Relaxed structures: Cmme Pb2OClF(001) on I-42d CuGaSe2(101)

1 cell of Pb2OClF(001) on 1 of CuGaSe2(101), with [100] along [010]; the film is strained by −0.7% and −2.3% in the plane and +1.1% along its normal. The learned potential PET-MAD placed the film on the substrate, for up to three pairs of terminations. DFT then relaxed up to 6 Å on each side of the interface, with the rest of the substrate held and the rest of the film rigid, and the same atoms of each slab alone.

The interface (8 Cl, 10 Cu, 8 F, 10 Ga, 8 O, 16 Pb and 20 Se atoms), relaxed in r2SCAN+rVV10:
80
Lattice="5.5943 0 0 2.7971 6.1885 0 0 0 61.44" pbc="T T F"
Se 3.815 1.667 6.869
Cu 5.514 0.382 7.56
Cu 5.272 2.949 8.155
Se 4.3 5.226 8.452
Ga 2.882 1.01 8.961
Se 1.42 2.841 9.706
Ga 2.802 4.752 10.302
Se 4.192 0.419 10.941
Cu 5.589 2.265 11.544
Se 4.217 4.126 12.168
Cu 5.594 5.989 12.791
Se 1.399 1.654 13.396
Ga 2.797 3.527 14.039
Se 6.971 5.39 14.663
Ga 5.594 1.065 15.287
Se 4.196 2.938 15.93
Cu 5.594 4.791 16.534
Se 1.42 0.466 17.158
Cu 2.797 2.329 17.782
Se 6.993 4.183 18.386
Ga 2.797 6.055 19.029
Se 4.174 1.73 19.653
Ga 5.594 3.593 20.277
Se 4.196 5.466 20.92
Cu 2.797 1.131 21.524
Se 1.42 2.994 22.148
Cu 2.797 4.858 22.772
Se 4.196 0.523 23.377
Ga 5.594 2.396 24.02
Se 4.174 4.259 24.643
Ga 5.594 6.122 25.267
Se 1.374 1.777 25.926
Cu 2.736 3.661 26.463
Se 7.008 5.53 27.159
Cu 5.675 1.131 27.87
Se 4.215 3.025 28.237
Ga 5.515 4.932 28.973
Se 1.381 0.557 29.802
Ga 2.744 2.529 30.033
Se 6.867 4.223 30.834
F 3.811 2.652 31.58
Pb 6.122 2.13 33.038
Pb 3.399 4.699 33.138
Cl 3.365 0.249 33.342
O 1.983 3.381 34.343
O 4.785 3.358 34.376
Cl 0.571 0.252 35.66
Pb 3.359 2.05 35.669
Pb 6.181 4.653 35.712
F 1.967 3.336 37.307
F 4.765 3.336 37.307
Cl 3.366 0.243 38.915
Pb 6.163 2.031 38.917
Pb 3.366 4.643 38.917
O 1.967 3.337 40.206
O 4.764 3.337 40.206
Cl 0.569 0.243 41.497
Pb 3.366 2.031 41.495
Pb 6.163 4.643 41.495
F 1.967 3.336 43.104
F 4.765 3.336 43.104
Cl 3.366 0.243 44.712
Pb 6.163 2.031 44.714
Pb 3.366 4.643 44.714
O 1.967 3.337 46.002
O 4.764 3.337 46.002
Cl 0.569 0.243 47.293
Pb 3.366 2.031 47.291
Pb 6.163 4.643 47.291
F 1.967 3.336 48.901
F 4.765 3.336 48.901
Pb 6.12 2.034 50.532
Pb 3.409 4.638 50.533
Cl 3.37 0.231 50.555
O 1.97 3.332 51.77
O 4.764 3.336 51.916
Cl 0.571 0.239 53.01
Pb 3.257 2.047 53.134
Pb 6.281 4.621 53.134
F 1.991 3.349 54.538

The strained slab of Cmme Pb2OClF(001) alone (8 Cl, 8 F, 8 O and 16 Pb atoms), relaxed in r2SCAN+rVV10:
40
Lattice="5.5943 0 0 2.7971 6.1885 0 0 0 36" pbc="T T F"
F 4.747 3.319 6.601
Pb 6.043 2.043 7.992
Pb 3.474 4.614 7.992
Cl 3.361 0.235 8.109
O 1.963 3.33 9.212
O 4.76 3.33 9.352
Cl 0.563 0.238 10.54
Pb 3.318 2.024 10.584
Pb 6.201 4.633 10.584
F 1.961 3.328 12.202
F 4.759 3.328 12.202
Cl 3.36 0.235 13.81
Pb 6.157 2.023 13.812
Pb 3.36 4.635 13.812
O 1.961 3.329 15.1
O 4.758 3.329 15.1
Cl 0.563 0.235 16.391
Pb 3.36 2.023 16.389
Pb 6.157 4.635 16.389
F 1.961 3.328 17.998
F 4.759 3.328 17.998
Cl 3.36 0.235 19.606
Pb 6.157 2.023 19.608
Pb 3.36 4.635 19.608
O 1.961 3.329 20.897
O 4.758 3.329 20.897
Cl 0.563 0.235 22.188
Pb 3.36 2.023 22.186
Pb 6.157 4.635 22.185
F 1.961 3.328 23.795
F 4.759 3.328 23.795
Cl 3.364 0.223 25.449
Pb 6.113 2.026 25.427
Pb 3.403 4.63 25.428
O 1.963 3.324 26.665
O 4.758 3.327 26.81
Cl 0.565 0.232 27.904
Pb 3.251 2.039 28.029
Pb 6.274 4.613 28.028
F 1.985 3.341 29.432

The interface (8 Cl, 10 Cu, 8 F, 10 Ga, 8 O, 16 Pb and 20 Se atoms), relaxed in r2SCAN+rVV10:
80
Lattice="5.5943 0 0 2.7971 6.1885 0 0 0 61.44" pbc="T T F"
Se 4.212 5.305 6.977
Se 6.908 2.914 7.988
Ga 2.404 0.838 8.165
Ga 2.785 4.657 8.762
Se 4.281 0.423 9.541
Cu 5.707 2.336 9.981
Se 4.198 4.105 10.678
Cu 5.562 5.978 11.294
Se 1.393 1.666 11.913
Ga 2.797 3.527 12.554
Se 6.971 5.39 13.177
Ga 5.594 1.065 13.801
Se 4.196 2.938 14.444
Cu 5.594 4.791 15.049
Se 1.42 0.466 15.672
Cu 2.797 2.329 16.296
Se 6.993 4.183 16.901
Ga 2.797 6.055 17.544
Se 4.174 1.73 18.168
Ga 5.594 3.593 18.791
Se 4.196 5.466 19.434
Cu 2.797 1.131 20.039
Se 1.42 2.994 20.663
Cu 2.797 4.858 21.286
Se 4.196 0.523 21.891
Ga 5.594 2.396 22.534
Se 4.174 4.259 23.158
Ga 5.594 6.122 23.782
Se 1.399 1.806 24.425
Cu 2.797 3.66 25.029
Se 7.014 5.523 25.653
Cu 5.551 1.223 26.24
Se 4.19 3.078 26.892
Ga 5.604 4.935 27.542
Se 1.38 0.619 28.068
Ga 2.8 2.439 28.777
Se 7.025 4.369 29.468
Cu 5.536 0.131 29.831
Se 4.031 1.763 30.673
Cu 5.407 3.617 30.942
F 1.11 0.404 31.627
Pb 1.908 2.167 32.883
Cl 4.773 4.158 33.138
Pb 7.59 5.839 33.057
O 0.514 0.981 34.334
O 3.324 1.02 34.252
Pb 4.728 2.324 35.567
Cl 1.96 4.153 35.577
Pb 4.753 5.935 35.634
F 0.555 1.066 37.211
F 3.352 1.066 37.211
Pb 1.954 2.372 38.821
Cl 4.751 4.16 38.819
Pb 7.548 5.949 38.821
O 0.555 1.066 40.109
O 3.352 1.066 40.109
Pb 4.751 2.372 41.398
Cl 1.954 4.16 41.4
Pb 4.75 5.949 41.398
F 0.555 1.066 43.008
F 3.352 1.066 43.008
Pb 1.954 2.372 44.617
Cl 4.751 4.16 44.615
Pb 7.548 5.949 44.617
O 0.555 1.066 45.906
O 3.352 1.066 45.906
Pb 4.751 2.372 47.195
Cl 1.954 4.16 47.197
Pb 4.75 5.949 47.195
F 0.555 1.066 48.804
F 3.352 1.066 48.804
Pb 1.91 2.369 50.436
Pb 7.591 5.953 50.437
Cl 4.755 4.172 50.458
O 3.354 1.07 51.674
O 0.555 1.067 51.819
Cl 1.956 4.163 52.913
Pb 4.642 2.356 53.038
Pb 4.868 5.97 53.038
F 3.376 1.054 54.441
